Relaxed structures from a DFT study of interstitial O in amorphous In-Ga oxide (In:Ga = 1:1)

They can include metastable forms and reference structures, such as a clean host or a free molecule. Learned potentials proposed many of the starting structures, and made any amorphous part.

A periodic cell (Ga36In36O109, charge -2), relaxed in HSE06:
181
Lattice="13.1634 0 0 0 13.1634 0 0 0 13.1634" pbc="T T T"
In 8.703 6.77 0.2
O 11.74 10.665 0.195
O 11.775 3.136 0.363
In 0.706 10.129 0.383
Ga 8.575 12.18 0.484
Ga 2.118 0.396 0.598
O 7.509 5.137 0.634
O 2.596 9.205 0.73
O 6.754 12.633 0.787
O 10.334 5.527 0.906
O 10.356 8.133 0.909
O 10.156 0.097 1.018
O 3.867 0.764 1.195
O 1.112 1.833 1.193
O 6.143 2.663 1.193
O 1.572 11.952 1.157
O 9.338 2.826 1.386
Ga 5.486 5.453 1.493
Ga 5.958 8.594 1.72
In 4.883 12.054 1.724
Ga 4.423 2.441 1.764
O 3.954 4.263 1.771
In 2.743 7.385 1.754
O 9.214 11.071 1.838
Ga 10.862 3.796 1.921
O 4.814 7.171 1.941
O 7.625 7.728 1.954
Ga 11.119 6.759 2.191
In 11.326 11.484 2.173
O 0.071 10.145 2.405
O 5.904 10.306 2.38
Ga 9.767 1.087 2.516
In 9.123 9.2 2.521
O 1.814 5.742 2.624
In 7.636 3.377 2.673
O 12.784 12.774 2.827
O 8.02 1.297 2.924
O 11.842 5.09 2.865
O 6.552 5.21 3.017
In 0.178 1.593 3.079
O 11.216 2.248 3.079
Ga 1.213 11.789 3.054
Ga 2.706 4.158 3.209
O 12.629 7.448 3.217
O 3.236 11.541 3.262
O 9.783 7.367 3.441
O 3.857 2.359 3.509
Ga 7.993 6.335 3.503
Ga 0.265 5.7 3.575
O 2.341 8.487 3.578
O 1.006 3.476 3.723
O 9.107 4.788 3.752
Ga 0.528 8.973 3.779
O 5.541 12.735 3.785
O 10.708 10.092 3.892
O 10.245 12.988 3.914
O 7.84 9.615 4.15
O 1.702 0.347 4.228
Ga 6.364 10.86 4.163
Ga 3.129 10.037 4.413
In 3.736 0.358 4.521
O 6.587 2.843 4.578
O 1.182 10.637 4.611
In 7.164 0.747 4.688
O 3.582 4.649 4.753
O 4.999 9.8 4.864
In 10.823 1.48 5.141
Ga 4.863 3.334 5.061
In 10.959 8.325 5.073
O 7.493 7.081 5.168
In 9.58 11.417 5.16
O 7.578 11.913 5.193
O 12.813 1.541 5.251
O 0.779 5.572 5.388
Ga 9.922 4.976 5.458
O 8.942 1.825 5.712
O 12.981 8.571 5.66
In 0.334 3.479 5.809
Ga 7.932 8.797 5.771
O 11.171 3.628 5.938
O 11.027 6.428 5.922
Ga 1.074 0.431 6.037
O 4.427 1.772 5.957
In 2.987 5.837 6.318
O 4.73 7.002 6.303
O 2.959 9.757 6.288
O 9.592 9.43 6.362
O 5.683 4.447 6.522
O 8.404 4.987 6.52
Ga 6.621 6.095 6.492
Ga 4.717 8.83 6.477
O 13.151 12.273 6.641
In 7.442 3.182 6.731
In 0.656 10.273 6.652
O 6.992 1.039 6.813
O 2.855 12.836 6.758
O 1.504 2.091 6.901
O 10.131 12.781 6.851
In 12.916 6.598 6.964
O 6.64 9.07 6.979
Ga 8.887 0.881 7.472
O 1.759 6.916 7.647
In 3.382 1.561 7.698
O 3.155 4.363 7.844
O 13.1 4.376 7.788
O 5.552 11.625 7.945
In 3.365 11.146 8.015
In 11.197 3.433 8.082
O 11.969 10.273 8.137
Ga 6.28 0.077 8.185
O 9.255 2.595 8.212
In 11.811 12.486 8.198
O 6.56 6.343 8.341
O 4.506 9.354 8.314
Ga 6.479 10.098 8.53
O 11.777 1.5 8.636
O 1.479 10.314 8.571
In 5.034 4.935 8.671
O 12.262 7.457 8.728
In 10.072 9.769 8.777
O 5.078 1.216 8.924
O 6.783 3.446 8.854
O 7.92 0.313 9.017
O 9.441 7.79 9.029
In 1.416 3.628 9.089
O 8.187 10.528 9.107
O 10.423 4.964 9.277
Ga 2.132 6.678 9.416
O 2.504 1.934 9.546
Ga 10.836 6.734 9.604
In 0.061 9.283 9.726
O 0.179 12.852 9.746
O 3.987 6.681 9.751
O 10.479 11.877 9.815
In 8.655 3.748 9.885
In 7.689 7.178 9.907
Ga 4.499 8.421 9.897
O 6.329 8.793 10.027
O 3.321 12.121 9.97
Ga 5.775 2.449 10.111
Ga 12.547 1.28 10.307
O 4.585 3.831 10.412
O 1.861 5.155 10.393
In 8.469 12.211 10.504
O 1.171 7.733 10.572
Ga 1.616 12.162 10.653
O 0.114 2.871 10.753
O 6.306 11.566 10.846
O 7.8 5.371 10.912
O 11.376 9.447 10.854
O 3.603 9.456 11.011
Ga 3.14 1.765 11.241
Ga 4.676 12.258 11.257
O 9.984 3.315 11.427
O 0.632 10.813 11.445
O 4.893 1.016 11.537
O 6.979 2.829 11.529
O 10.891 6.799 11.487
In 11.677 11.587 11.521
O 11.655 0.544 11.739
In 3.438 5.002 11.826
In 7.069 9.779 11.812
O 2.033 0.396 11.906
O 8.148 7.995 11.858
O 8.5 0.51 12.172
Ga 6.785 4.556 12.222
In 11.182 4.825 12.178
Ga 0.876 6.824 12.191
O 8.726 10.977 12.209
O 2.706 3.108 12.415
O 0.016 5.224 12.534
Ga 11.328 8.502 12.474
In 10.224 1.715 12.738
Ga 3.899 9.694 12.741
In 0.625 3.208 12.808
O 5.227 5.347 12.766
In 6.65 1.249 12.923
O 4.173 11.535 12.901
O 2.506 6.5 12.964
O 13.064 8.155 13.04
O 5.624 9.051 13.118
